Relaxed crystal structures

CsAlSeS (Cc), relaxed in r2SCAN:
{"group": "Cc", "cell": {"a": 7.699, "b": 12.616, "c": 5.911, "beta": 112.64}, "sites": [["Cs", "4a", 0, 0.3558, 0.25], ["Al", "4a", 0.0094, -0.0024, 0.2663], ["S", "4a", 0.1825, 0.0928, 0.107], ["Se", "4a", 0.8234, 0.8939, 0.9188]]}

CsHg2AlTe4 (P3121), relaxed in r2SCAN:
{"group": "P3_121", "cell": {"a": 7.359, "c": 20.034}, "sites": [["Cs", "3a", 0.4821, 0, "1/3"], ["Al", "3b", 0.2579, 0, "5/6"], ["Hg", "6c", 0.8445, 0.1992, 0.8863], ["Te", "6c", 0.46, -0.0113, 0.9406], ["Te", "6c", 0.2158, 0.3349, 0.8257]]}

CsCd2AlTe4 (P3121), relaxed in r2SCAN:
{"group": "P3_121", "cell": {"a": 7.43, "c": 18.444}, "sites": [["Cs", "3a", 0.4994, 0, "1/3"], ["Al", "3b", 0.2683, 0, "5/6"], ["Cd", "6c", 0.9058, 0.3426, 0.9112], ["Te", "6c", 0.5016, -0.001, 0.9403], ["Te", "6c", 0.2001, 0.3112, 0.8195]]}

KHg2AlTe4 (P3121), relaxed in r2SCAN:
{"group": "P3_121", "cell": {"a": 7.301, "c": 18.87}, "sites": [["K", "3a", 0.4931, 0, "1/3"], ["Al", "3b", 0.265, 0, "5/6"], ["Hg", "6c", 0.8559, 0.2035, 0.8905], ["Te", "6c", 0.4674, 0.9876, 0.9471], ["Te", "6c", 0.2231, 0.3366, 0.8222]]}

CsHgAlSe3 (P21/c), relaxed in r2SCAN:
{"group": "P2_1/n", "cell": {"a": 11.991, "b": 10.027, "c": 6.756, "beta": 90.39}, "sites": [["Cs", "4e", 0.0046, 0.6795, 0.341], ["Hg", "4e", 0.2374, 0.004, 0.5002], ["Al", "4e", 0.1277, 0.0021, -0.0002], ["Se", "4e", 0.9992, 0.1342, 0.1841], ["Se", "4e", 0.253, 0.868, 0.1988], ["Se", "4e", 0.7524, 0.8589, 0.1989]]}

CsHgAlSe3 (C2/c), relaxed in r2SCAN:
{"group": "C2/c", "cell": {"a": 10.747, "b": 9.351, "c": 16.038, "beta": 93.24}, "sites": [["Cs", "8f", 0.1612, 0.7777, 0.1049], ["Hg", "4e", 0, 0.1074, 0.25], ["Hg", "4e", 0, 0.4386, 0.25], ["Al", "8f", 0.328, 0.2365, 0.9234], ["Se", "8f", 0.3513, 0.1182, 0.0562], ["Se", "8f", 0.5106, 0.3809, 0.9035], ["Se", "8f", 0.2895, 0.0771, 0.8048]]}

CsHgAlTe3 (P21/c), relaxed in r2SCAN:
{"group": "P2_1/n", "cell": {"a": 13.783, "b": 9.936, "c": 7.336, "beta": 94.82}, "sites": [["Cs", "4e", 0.0474, 0.6959, 0.348], ["Hg", "4e", 0.231, 0.0476, 0.5009], ["Al", "4e", 0.1225, 0.0245, -0.003], ["Te", "4e", 0.9933, 0.151, 0.1782], ["Te", "4e", 0.2633, 0.9025, 0.2066], ["Te", "4e", 0.7859, 0.8019, 0.2052]]}

RbHg2AlTe4 (P3121), relaxed in r2SCAN:
{"group": "P3_121", "cell": {"a": 7.328, "c": 19.237}, "sites": [["Rb", "3a", 0.4892, 0, "1/3"], ["Al", "3b", 0.2638, 0, "5/6"], ["Hg", "6c", 0.8531, 0.2029, 0.889], ["Te", "6c", 0.4664, 0.9889, 0.945], ["Te", "6c", 0.2209, 0.335, 0.823]]}

CsHg2AlSe4 (P3121), relaxed in r2SCAN:
{"group": "P3_121", "cell": {"a": 6.837, "c": 18.984}, "sites": [["Cs", "3a", 0.4646, 0, "1/3"], ["Al", "3b", 0.2528, 0, "5/6"], ["Hg", "6c", 0.8428, 0.2045, 0.8879], ["Se", "6c", 0.4515, 0.9931, 0.9372], ["Se", "6c", 0.2146, 0.3313, 0.8293]]}

RbHgAlSe3 (P21/c), relaxed in r2SCAN:
{"group": "P2_1/n", "cell": {"a": 12.885, "b": 9.177, "c": 6.815, "beta": 96.37}, "sites": [["Rb", "4e", 0.0701, 0.7156, 0.3798], ["Hg", "4e", 0.2233, 0.0814, 0.504], ["Al", "4e", 0.1171, 0.0405, 0.9968], ["Se", "4e", 0.9842, 0.1511, 0.1675], ["Se", "4e", 0.2602, 0.9377, 0.2121], ["Se", "4e", 0.8118, 0.7758, 0.2054]]}

KHg2AlTe4 (I222), relaxed in r2SCAN:
{"group": "I222", "cell": {"a": 8.746, "b": 7.253, "c": 9.284}, "sites": [["K", "2a", 0, 0, 0], ["Al", "2c", 0, 0, 0.5], ["Hg", "4j", 0, 0.5, 0.3276], ["Te", "8k", 0.1829, 0.2059, 0.3414]]}

KHg2AlTe4 (C2221), relaxed in r2SCAN:
{"group": "C222_1", "cell": {"a": 6.28, "b": 28.016, "c": 6.32}, "sites": [["K", "4a", 0.2418, 0, 0], ["Hg", "4b", 0, 0.1224, 0.25], ["Hg", "4b", 0, 0.7501, 0.25], ["Al", "4b", 0, 0.3675, 0.25], ["Te", "8c", 0.2249, 0.4264, 0.0238], ["Te", "8c", 0.2423, 0.3119, 0.4927]]}
